Relaxed structures from a DFT study of the asymmetric 50.1° grain boundary (2 -3 0)/(-2 8 -7) (Σ39) in CsCl-type IrAl

They can include metastable forms and reference structures, such as a clean host or a free molecule. Learned potentials proposed many of the starting structures, and made any amorphous part.

A form of the boundary (114 Al and 114 Ir atoms), relaxed in r2SCAN:
228
Lattice="8.9808 0 -0.0004 -2.9936 10.7936 -0.0021 4.0167 4.6684 32.524" pbc="T T T"
Al 4.49 0 0
Al -1.501 10.79 -0.004
Al 4.493 10.79 0.003
Ir -0.002 8.72 0.379
Ir 2.993 8.713 0.398
Ir 5.987 8.716 0.391
Al -1.496 6.642 0.83
Al 1.495 6.638 0.826
Al 4.49 6.638 0.837
Ir -0.001 4.559 1.241
Ir 2.992 4.559 1.239
Ir 5.991 4.562 1.245
Al 1.492 2.482 1.704
Al 4.496 2.487 1.704
Al 7.489 2.48 1.704
Ir 2.993 0.404 2.064
Ir 5.991 0.396 2.072
Ir 8.983 0.396 2.074
Al -1.488 9.117 2.466
Al 1.482 9.112 2.462
Al 4.49 9.109 2.481
Ir 2.986 7.031 2.891
Ir 5.991 7.046 2.889
Ir 0.003 7.06 2.874
Al 1.491 4.945 3.313
Al 4.475 4.951 3.338
Al 7.503 4.96 3.328
Ir 2.994 2.884 3.735
Ir 6.002 2.896 3.74
Ir -0.005 2.87 3.755
Al 1.488 0.835 4.206
Al 4.501 0.825 4.161
Al 7.501 0.827 4.19
Ir -0.004 9.532 4.524
Ir 2.955 9.484 4.494
Ir 6.011 9.523 4.512
Al 1.474 7.395 5.046
Al 4.49 7.419 5.01
Al 7.496 7.448 5.029
Ir -0.001 5.285 5.329
Ir 2.957 5.323 5.356
Ir 6.001 5.325 5.351
Al 1.496 3.34 6.001
Al 4.533 3.293 5.952
Ir 5.994 1.192 6.162
Ir 3.029 1.265 6.179
Al 7.468 3.288 6.156
Ir 9.008 1.247 6.327
Al 4.471 9.809 6.417
Al -1.443 9.86 6.691
Al 1.398 9.902 6.678
Ir 0.027 7.844 7.025
Ir 2.951 7.764 7.053
Ir 5.98 7.877 7.09
Al 4.478 5.783 7.248
Al 7.533 5.849 7.294
Ir 3.094 3.694 8.096
Al 1.45 5.852 8.261
Al 4.515 1.424 8.419
Ir 3.139 10.268 8.35
Al 5.595 10.761 8.481
Ir -1.012 11.541 8.535
Ir 7.083 2.115 8.643
Al 9.559 2.839 8.728
Al 5.622 4.132 9.096
Ir 8.098 4.807 9.353
Ir 3.948 6.222 9.529
Al 6.471 6.913 9.514
Al 2.414 8.27 9.677
Ir 0.019 7.497 9.795
Al 7.569 9.568 10.032
Ir 5.016 8.929 10.083
Ir 1.002 10.415 10.36
Al 3.545 11.105 10.557
Al 2.545 1.709 10.724
Ir 6.038 11.764 10.692
Ir 5.022 2.368 10.865
Al 7.529 3.02 11.002
Al 3.446 4.408 11.109
Ir 1.047 3.695 11.215
Ir 5.975 5.113 11.454
Al 8.531 5.801 11.566
Ir 2.016 6.492 11.746
Al 4.488 7.172 11.833
Ir 7.001 7.853 11.996
Al 0.519 8.558 12.036
Ir 3.002 9.258 12.265
Al 5.515 9.918 12.359
Ir 7.993 10.63 12.552
Al 1.508 11.321 12.637
Ir 4.025 12.031 12.859
Al 9.524 1.943 12.96
Ir 3.05 2.618 13.088
Al 5.51 3.316 13.204
Ir 7.985 4.008 13.39
Al 1.526 4.7 13.479
Ir 4.014 5.371 13.655
Al 6.498 6.08 13.77
Ir 8.986 6.765 13.936
Al 2.503 7.442 14.02
Ir 4.999 8.149 14.2
Al 7.496 8.834 14.308
Ir 1.009 9.521 14.462
Al 3.502 10.209 14.589
Ir 6.005 10.911 14.756
Al -0.481 11.601 14.858
Ir 2.012 12.293 15.017
Al 7.504 2.202 15.172
Ir 10.002 2.892 15.299
Al 3.511 3.579 15.431
Ir 6.001 4.271 15.586
Al 8.496 4.97 15.72
Ir 2.005 5.653 15.854
Al 4.501 6.343 15.979
Ir 6.995 7.042 16.135
Al 9.492 7.728 16.262
Ir 3.007 8.414 16.39
Al 5.502 9.112 16.546
Ir 7.997 9.803 16.672
Al 1.506 10.485 16.805
Ir 4.001 11.184 16.939
Al 6.492 11.876 17.095
Ir 0.001 12.563 17.226
Al 2.498 13.253 17.354
Ir 7.991 3.163 17.508
Al 10.483 3.855 17.668
Ir 3.997 4.545 17.769
Al 6.5 5.246 17.936
Ir 8.994 5.934 18.063
Al 2.506 6.621 18.217
Ir 5.003 7.307 18.325
Al 7.5 8.014 18.505
Ir 1.016 8.691 18.589
Al 3.504 9.375 18.755
Ir 5.988 10.084 18.87
Al 8.476 10.755 19.046
Ir 2.017 11.448 19.136
Al 4.492 12.139 19.321
Ir 6.952 12.837 19.437
Al 0.478 13.513 19.565
Ir 5.977 3.424 19.666
Al 8.495 4.134 19.888
Ir 2.01 4.826 19.974
Al 4.487 5.537 20.166
Ir 7 6.198 20.26
Al 9.484 6.898 20.489
Ir 3.001 7.603 20.529
Al 5.514 8.283 20.692
Ir 7.986 8.963 20.779
Al 1.471 9.654 20.959
Ir 4.027 10.342 21.072
Ir 8.955 11.761 21.31
Al 6.557 11.047 21.416
Al 2.474 12.435 21.523
Ir 4.981 13.087 21.661
Ir 3.964 3.691 21.833
Al 7.457 13.746 21.801
Al 6.458 4.351 21.968
Ir 9.001 5.04 22.165
Ir 4.987 6.526 22.443
Al 2.434 5.887 22.493
Ir 9.984 7.958 22.73
Al 7.588 7.185 22.848
Al 3.531 8.542 23.011
Ir 6.054 9.234 22.996
Ir 1.905 10.648 23.172
Al 4.38 11.323 23.43
Al 0.444 12.616 23.798
Ir 2.919 13.34 23.882
Ir 11.014 3.914 23.99
Al 4.408 4.694 24.044
Al 5.487 14.032 24.106
Ir 6.864 5.188 24.175
Al 8.553 9.603 24.264
Ir 6.908 11.761 24.429
Al 2.47 9.606 25.231
Al 5.525 9.673 25.277
Ir 4.023 7.578 25.436
Ir 9.975 7.611 25.501
Ir 7.052 7.692 25.472
Al 8.604 5.553 25.847
Al 11.445 5.596 25.834
Al 5.532 5.646 26.108
Ir 0.994 14.208 26.198
Ir 6.974 14.191 26.346
Al 2.534 12.167 26.369
Ir 4.009 14.264 26.363
Al 8.506 12.115 26.524
Al 5.47 12.162 26.573
Ir 4.001 10.13 27.174
Ir 7.045 10.132 27.169
Ir 10.004 10.17 27.196
Al 2.506 8.007 27.496
Al 5.512 8.036 27.516
Al 8.528 8.06 27.479
Ir 3.992 5.933 28.013
Ir 10.007 5.923 28.002
Ir 7.047 5.971 28.032
Al 2.502 14.628 28.335
Al 8.515 14.62 28.319
Al 5.501 14.63 28.364
Ir 4.001 12.559 28.785
Ir 7.008 12.571 28.79
Ir 10.007 12.586 28.771
Al 2.499 10.495 29.198
Al 5.528 10.504 29.187
Al 8.511 10.51 29.212
Ir 4.012 8.409 29.637
Ir 7.017 8.424 29.634
Ir 10 8.395 29.651
Al 5.513 6.346 30.044
Al 8.52 6.343 30.063
Al 11.491 6.338 30.059
Ir 1.02 15.059 30.451
Ir 4.012 15.059 30.453
Ir 7.009 15.051 30.461
Al 2.514 12.975 30.821
Al 5.507 12.968 30.821
Al 8.511 12.973 30.821
Ir 4.011 10.893 31.28
Ir 7.011 10.896 31.287
Ir 10.004 10.896 31.284
Al 5.513 8.817 31.688
Al 8.508 8.817 31.699
Al 11.498 8.813 31.696
Ir 4.015 6.739 32.135
Ir 7.009 6.743 32.127
Ir 10.004 6.736 32.146

A form of the boundary (121 Al and 121 Ir atoms), relaxed in r2SCAN:
242
Lattice="8.9808 0 0.0007 -2.9936 10.7936 0.0068 2.3622 0.553 34.4413" pbc="T T T"
Al 4.49 0 0
Al 7.486 0 0
Ir -0.001 8.713 0.417
Ir 2.991 8.714 0.414
Ir 5.986 8.712 0.412
Al -1.497 6.636 0.826
Al 1.493 6.635 0.827
Al 4.489 6.636 0.829
Ir 0.002 4.566 1.25
Ir 2.994 4.56 1.248
Ir 5.988 4.562 1.248
Al 1.502 2.49 1.668
Al 4.493 2.492 1.669
Al 7.487 2.491 1.672
Ir 5.987 0.415 2.05
Ir 2.999 0.411 2.056
Ir 8.984 0.414 2.056
Al -1.496 9.122 2.499
Al 1.49 9.122 2.498
Al 4.489 9.124 2.495
Ir -0.004 7.045 2.9
Ir 2.984 7.036 2.884
Ir 5.987 7.04 2.886
Al 1.503 4.969 3.362
Al 4.485 4.968 3.357
Al 7.491 4.971 3.357
Ir 0.014 2.894 3.725
Ir 3.003 2.889 3.741
Ir 5.99 2.893 3.729
Al 1.529 0.805 4.133
Al 7.473 0.8 4.139
Al 4.491 0.807 4.151
Ir 2.977 9.533 4.51
Ir 5.995 9.534 4.522
Ir -0.005 9.534 4.565
Al 4.473 7.444 4.94
Al -1.498 7.452 5.01
Al 1.455 7.452 4.999
Ir 0.012 5.387 5.401
Ir 2.994 5.376 5.41
Ir 5.985 5.375 5.378
Al 7.507 3.315 5.823
Al 1.544 3.328 5.882
Al 4.488 3.31 5.893
Ir 9.024 1.197 6.119
Ir 3.011 1.204 6.218
Ir 5.98 1.194 6.168
Al -1.507 9.893 6.735
Al 1.465 9.942 6.743
Al 4.492 9.923 6.689
Ir 2.953 7.866 6.915
Ir 5.909 7.858 6.958
Ir -0.042 7.798 7.122
Al 7.468 5.785 7.569
Al 1.51 5.8 7.742
Al 4.524 5.766 7.653
Ir 6.051 3.726 7.831
Ir 0.041 3.756 7.851
Ir 3.032 3.72 7.995
Al 7.612 1.644 8.069
Al 1.509 1.535 8.229
Al 4.516 1.603 8.439
Ir 5.98 10.343 8.747
Ir 3.07 10.401 8.684
Ir -0.052 10.3 8.828
Al 1.619 8.335 9.026
Al 7.08 8.101 9.113
Ir 4.291 7.644 9.216
Ir 9.073 2.157 10.136
Al 7.584 4.226 10.099
Al 6.531 1.411 10.251
Al 2.664 2.72 10.291
Ir 5.093 3.469 10.382
Ir 1.194 4.819 10.468
Al 3.676 5.621 10.487
Ir 6.274 6.32 10.848
Al -0.211 6.89 10.972
Ir 2.214 7.605 11.244
Al 0.772 9.788 11.251
Al 4.756 8.412 11.381
Ir 7.282 9.093 11.376
Al 8.658 0.239 11.652
Ir 3.167 10.356 11.806
Ir 2.165 0.963 11.991
Al 4.62 1.647 12.088
Ir 7.152 2.401 12.365
Al 0.688 3.074 12.372
Ir 3.185 3.775 12.555
Al 5.691 4.491 12.593
Ir 8.189 5.119 12.779
Al 1.694 5.799 12.858
Ir 4.212 6.509 13.117
Al 6.712 7.239 13.131
Ir 0.203 7.91 13.349
Al 2.69 8.576 13.515
Ir 5.221 9.298 13.675
Al -1.288 9.972 13.749
Ir 1.173 10.66 13.928
Al 6.67 0.568 14.043
Ir 9.155 1.261 14.202
Al 2.672 1.943 14.278
Ir 5.167 2.656 14.481
Al 7.679 3.352 14.618
Ir 1.19 4.034 14.739
Al 3.69 4.723 14.866
Ir 6.197 5.413 15.013
Al -0.304 6.11 15.096
Ir 2.183 6.787 15.3
Al 4.691 7.484 15.412
Ir 7.183 8.175 15.565
Al 0.685 8.865 15.686
Ir 3.188 9.56 15.854
Al 5.684 10.257 15.988
Ir -0.816 10.947 16.119
Al 4.669 0.844 16.23
Ir 7.165 1.534 16.41
Al 0.682 2.227 16.523
Ir 3.172 2.923 16.668
Al 5.675 3.615 16.803
Ir 8.175 4.307 16.951
Al 1.677 4.991 17.089
Ir 4.176 5.685 17.22
Al 6.675 6.378 17.352
Ir 0.177 7.062 17.489
Al 2.677 7.754 17.638
Ir 5.181 8.447 17.773
Al 7.67 9.142 17.918
Ir 1.188 9.835 18.031
Al 3.683 10.525 18.211
Ir 9.168 0.422 18.322
Al 2.669 1.112 18.453
Ir 5.164 1.809 18.586
Al 7.667 2.505 18.754
Ir 1.169 3.194 18.876
Al 3.661 3.886 19.029
Ir 6.17 4.582 19.141
Al 8.657 5.259 19.344
Ir 2.155 5.956 19.428
Al 4.663 6.646 19.575
Ir 7.162 7.336 19.702
Al 0.673 8.017 19.822
Ir 3.185 8.713 19.959
Al 5.68 9.426 20.163
Ir -0.803 10.108 20.238
Al 1.683 10.801 20.398
Ir 7.179 0.709 20.513
Al 9.64 1.397 20.692
Ir 3.131 2.071 20.765
Al 5.662 2.793 20.926
Ir 8.149 3.459 21.092
Al 1.64 4.13 21.31
Ir 4.14 4.86 21.324
Al 6.658 5.571 21.583
Ir 0.163 6.25 21.662
Al 2.662 6.878 21.848
Ir 5.167 7.594 21.885
Al 7.665 8.295 22.069
Ir 1.2 8.968 22.076
Al 3.732 9.722 22.353
Ir 6.187 10.406 22.45
Ir 5.185 1.013 22.635
Al -0.306 11.13 22.789
Ir 1.07 2.276 23.065
Al 3.597 2.957 23.059
Al 7.58 1.581 23.189
Ir 6.138 3.764 23.197
Al 8.563 4.479 23.469
Ir 2.078 5.049 23.592
Al 4.677 5.748 23.954
Ir 7.158 6.551 23.972
Ir 3.259 7.901 24.058
Al 5.689 8.649 24.15
Al 1.821 9.958 24.19
Al 0.768 7.143 24.341
Ir -0.721 9.212 24.305
Ir 4.061 3.726 25.225
Al 1.272 3.268 25.328
Al 6.733 3.034 25.415
Ir 8.404 1.069 25.612
Ir 2.372 1.026 25.694
Ir 5.282 0.968 25.757
Al 3.836 9.766 26.002
Al 6.843 9.834 26.212
Ir 5.32 7.649 26.446
Al 0.74 9.725 26.372
Ir 2.301 7.643 26.61
Ir 8.311 7.613 26.59
Al 6.842 5.569 26.699
Al 3.829 5.603 26.787
Al 0.884 5.584 26.872
Ir 8.395 3.571 27.319
Ir 2.443 3.511 27.483
Ir 5.4 3.503 27.526
Al 6.887 1.428 27.698
Al 9.859 1.476 27.706
Al 3.86 1.446 27.751
Ir 5.341 10.165 28.223
Ir -0.672 10.172 28.322
Ir 2.372 10.175 28.272
Al 3.865 8.059 28.548
Al 6.809 8.041 28.558
Al 0.845 8.054 28.617
Ir 5.358 5.993 29.031
Ir 8.34 5.982 29.039
Ir 2.367 5.994 29.063
Al 6.898 3.917 29.442
Al 9.85 3.917 29.43
Al 3.879 3.925 29.5
Ir 2.357 1.835 29.919
Ir 5.375 1.836 29.93
Ir 8.357 1.836 29.875
Al 0.88 10.569 30.302
Al 3.861 10.562 30.29
Al 6.823 10.564 30.308
Ir 2.363 8.476 30.712
Ir 5.35 8.48 30.7
Ir 8.338 8.475 30.715
Al 0.862 6.398 31.083
Al 3.868 6.402 31.084
Al 6.85 6.401 31.079
Ir 8.356 4.324 31.541
Ir 2.365 4.329 31.555
Ir 5.368 4.333 31.556
Al 3.863 2.245 31.946
Al 6.862 2.247 31.942
Al 9.848 2.247 31.942
Ir -0.631 10.955 32.385
Ir 2.366 10.954 32.391
Ir 5.353 10.959 32.385
Al 0.865 8.878 32.769
Al 3.859 8.877 32.772
Al 6.85 8.879 32.772
Ir 2.364 6.807 33.193
Ir 5.358 6.809 33.193
Ir 8.35 6.803 33.191
Al 3.863 4.734 33.612
Al 6.86 4.734 33.614
Al 9.849 4.733 33.614
Ir 2.367 2.657 34.028
Ir 5.361 2.656 34.027
Ir 8.354 2.657 34.024
Al 3.86 0.575 34.434

A form of the boundary (119 Al and 119 Ir atoms), relaxed in r2SCAN:
238
Lattice="8.9808 0 0.0005 -2.9936 10.7936 0.008 2.4475 0.417 33.984" pbc="T T T"
Al 1.497 0 0.005
Al 4.49 0 0
Ir -0.001 8.714 0.415
Ir 2.99 8.715 0.41
Ir 5.986 8.712 0.412
Al -1.496 6.637 0.826
Al 1.493 6.637 0.825
Al 4.489 6.635 0.825
Ir 0.003 4.563 1.247
Ir 2.995 4.558 1.249
Ir 5.988 4.559 1.247
Al 1.502 2.483 1.675
Al 4.493 2.484 1.676
Al 7.487 2.487 1.671
Ir 2.996 0.408 2.07
Ir 5.987 0.413 2.053
Ir 8.98 0.415 2.056
Al -1.5 9.126 2.499
Al 1.493 9.126 2.499
Al 4.487 9.122 2.487
Ir 0.001 7.047 2.89
Ir 2.987 7.036 2.883
Ir 5.983 7.038 2.881
Al 7.493 4.966 3.349
Al 1.503 4.961 3.354
Al 4.487 4.957 3.355
Ir 0.007 2.892 3.726
Ir 3 2.873 3.745
Ir 5.996 2.887 3.731
Al 1.486 0.808 4.179
Al 4.514 0.81 4.178
Al 7.474 0.806 4.154
Ir 2.994 9.532 4.521
Ir 5.971 9.532 4.519
Ir -0.004 9.534 4.553
Al 4.473 7.431 4.946
Al -1.521 7.447 4.971
Al 1.498 7.444 4.987
Ir 2.996 5.348 5.392
Ir 0.013 5.387 5.376
Ir 6 5.363 5.368
Al 1.523 3.314 5.873
Al 4.509 3.305 5.886
Al 7.518 3.276 5.859
Ir 3.019 1.21 6.218
Ir 5.989 1.193 6.203
Ir 8.961 1.189 6.165
Al -1.542 9.917 6.686
Al 1.483 9.925 6.696
Al 4.475 9.919 6.737
Ir -0.049 7.817 7.014
Ir 2.969 7.776 6.951
Ir 5.934 7.82 6.951
Al 4.547 5.82 7.582
Al 7.5 5.788 7.559
Al 1.493 5.766 7.708
Ir 0.034 3.742 7.837
Ir 6.076 3.758 7.825
Ir 3.089 3.778 7.993
Al 1.476 1.536 8.122
Al 4.541 1.521 8.37
Ir 2.998 10.218 8.699
Ir -0.083 10.32 8.789
Ir 5.943 10.305 8.76
Al 7.284 8.17 8.94
Al 1.478 8.265 8.905
Al 6.908 1.456 9.633
Ir 0.235 2.146 10.045
Al 7.663 4.163 10.04
Al 2.719 2.639 10.166
Ir 5.136 3.345 10.206
Al 4.666 8.484 10.228
Ir 1.263 4.801 10.301
Al 3.716 5.516 10.423
Ir 6.215 6.278 10.504
Al -0.177 6.831 10.801
Ir 2.31 7.566 11.028
Ir 7.255 9.011 11.198
Al 0.794 9.69 11.156
Al 8.675 0.169 11.461
Ir 3.246 10.278 11.538
Ir 2.213 0.856 11.796
Al 4.72 1.513 11.818
Ir 7.166 2.315 12.081
Al 0.744 3.026 12.226
Ir 3.235 3.689 12.374
Al 5.732 4.434 12.377
Ir 8.219 5.067 12.553
Al 1.751 5.754 12.66
Ir 4.255 6.448 12.877
Al 6.696 7.174 12.857
Ir 0.227 7.852 13.137
Al 2.761 8.536 13.269
Ir 5.247 9.222 13.429
Al -1.267 9.899 13.555
Ir 1.22 10.587 13.709
Al 6.715 0.495 13.791
Ir 9.196 1.203 13.976
Al 2.723 1.861 14.073
Ir 5.208 2.579 14.254
Al 7.706 3.271 14.362
Ir 1.233 3.975 14.534
Al 3.743 4.678 14.639
Ir 6.243 5.349 14.775
Al -0.264 6.047 14.884
Ir 2.224 6.734 15.067
Al 4.733 7.423 15.173
Ir 7.224 8.099 15.342
Al 0.729 8.803 15.473
Ir 3.224 9.494 15.628
Al 5.717 10.174 15.726
Ir -0.775 10.882 15.903
Al 4.713 0.778 16.01
Ir 7.209 1.463 16.168
Al 0.725 2.161 16.3
Ir 3.216 2.859 16.447
Al 5.716 3.546 16.567
Ir 8.213 4.238 16.713
Al 1.723 4.934 16.865
Ir 4.218 5.618 16.992
Al 6.714 6.302 17.118
Ir 0.224 6.998 17.27
Al 2.721 7.691 17.417
Ir 5.22 8.377 17.536
Al 7.712 9.075 17.683
Ir 1.228 9.774 17.816
Al 3.724 10.458 17.973
Ir 9.212 0.354 18.081
Al 2.72 1.062 18.258
Ir 5.212 1.742 18.356
Al 7.708 2.433 18.511
Ir 1.213 3.137 18.642
Al 3.704 3.814 18.811
Ir 6.213 4.503 18.916
Al 8.701 5.189 19.099
Ir 2.194 5.888 19.208
Al 4.694 6.558 19.345
Ir 7.204 7.261 19.45
Al 0.731 7.965 19.622
Ir 3.228 8.657 19.729
Al 5.714 9.375 19.91
Ir -0.759 10.034 20.008
Al 1.722 10.742 20.193
Ir 7.217 0.649 20.275
Al 9.704 1.337 20.429
Ir 3.19 2.015 20.555
Al 5.676 2.7 20.714
Ir 8.21 3.384 20.847
Al 1.741 4.062 21.127
Ir 4.182 4.788 21.106
Al 6.686 5.482 21.324
Ir 0.218 6.169 21.43
Al 2.704 6.803 21.607
Ir 5.201 7.548 21.61
Al 7.692 8.21 21.758
Ir 1.271 8.921 21.903
Al 3.716 9.723 22.166
Ir 6.223 10.38 22.187
Ir 5.191 0.959 22.446
Al -0.239 11.068 22.523
Al 7.643 1.547 22.828
Ir 1.182 2.225 22.785
Ir 6.127 3.67 22.956
Al 8.614 4.405 23.183
Ir 2.222 4.958 23.479
Al 4.721 5.72 23.561
Ir 7.173 6.436 23.683
Al 3.77 2.753 23.755
Ir 3.301 7.891 23.777
Al 5.718 8.597 23.818
Al 0.774 7.073 23.944
Ir 8.202 9.09 23.939
Al 1.529 9.78 24.35
Al 1.153 3.066 25.043
Al 6.959 2.971 25.079
Ir 2.494 0.931 25.223
Ir 8.52 0.916 25.194
Ir 5.439 1.018 25.284
Al 3.896 9.715 25.613
Al 6.961 9.7 25.861
Ir 5.347 7.458 25.99
Ir 8.403 7.494 26.146
Ir 2.36 7.479 26.159
Al 6.944 5.471 26.276
Al 0.937 5.449 26.424
Al 3.889 5.417 26.402
Ir 2.503 3.416 27.032
Ir 8.485 3.419 26.969
Ir 5.468 3.46 27.033
Al 3.961 1.317 27.246
Al 6.954 1.311 27.287
Al 9.978 1.32 27.297
Ir -0.524 10.047 27.819
Ir 2.448 10.043 27.78
Ir 5.418 10.027 27.766
Al 3.928 7.932 28.098
Al 6.914 7.922 28.11
Al 0.918 7.96 28.124
Ir 8.424 5.85 28.608
Ir 2.437 5.874 28.615
Ir 5.441 5.888 28.591
Al 3.963 3.806 29.037
Al 6.939 3.793 28.996
Al 9.958 3.789 29.012
Ir 8.441 1.702 29.43
Ir 2.465 1.704 29.464
Ir 5.443 1.704 29.462
Al 0.963 10.431 29.829
Al 3.923 10.427 29.806
Al 6.951 10.428 29.804
Ir 5.437 8.363 30.239
Ir 2.441 8.349 30.253
Ir 8.43 8.344 30.258
Al 0.943 6.27 30.634
Al 3.949 6.279 30.629
Al 6.934 6.275 30.63
Ir 2.453 4.198 31.103
Ir 5.45 4.2 31.1
Ir 8.436 4.189 31.094
Al 3.95 2.114 31.497
Al 6.944 2.11 31.484
Al 9.936 2.11 31.484
Ir -0.543 10.822 31.927
Ir 2.45 10.823 31.93
Ir 5.441 10.828 31.913
Al 0.95 8.749 32.312
Al 3.944 8.752 32.307
Al 6.935 8.754 32.308
Ir 2.449 6.677 32.737
Ir 5.442 6.679 32.734
Ir 8.434 6.673 32.737
Al 3.948 4.601 33.159
Al 6.944 4.6 33.158
Al 9.933 4.6 33.157
Ir 2.451 2.524 33.571
Ir 5.447 2.522 33.574
Ir 8.438 2.523 33.568
Al 9.933 0.443 33.971
